Relaxed crystal structures

Fe4Co8GaSi3 (R-3m), relaxed in r2SCAN:
{"group": "R-3m", "cell": {"a": 3.971, "c": 38.906}, "sites": [["Fe", "6c", 0, 0, 0.1253], ["Fe", "6c", 0, 0, 0.3751], ["Co", "6c", 0, 0, 0.0643], ["Co", "6c", 0, 0, 0.1875], ["Co", "6c", 0, 0, 0.311], ["Co", "6c", 0, 0, 0.4381], ["Ga", "3a", 0, 0, 0], ["Si", "3b", 0, 0, 0.5], ["Si", "6c", 0, 0, 0.2498]]}

CeCo9Si4 (I4/mcm), relaxed in r2SCAN:
{"group": "I4/mcm", "cell": {"a": 7.685, "c": 11.585}, "sites": [["Ce", "4a", 0, 0, 0.25], ["Co", "4d", 0, 0.5, 0], ["Co", "16k", 0.0678, 0.1966, 0], ["Co", "16l", 0.1293, 0.6293, 0.3191], ["Si", "16l", 0.1676, 0.6676, 0.1235]]}
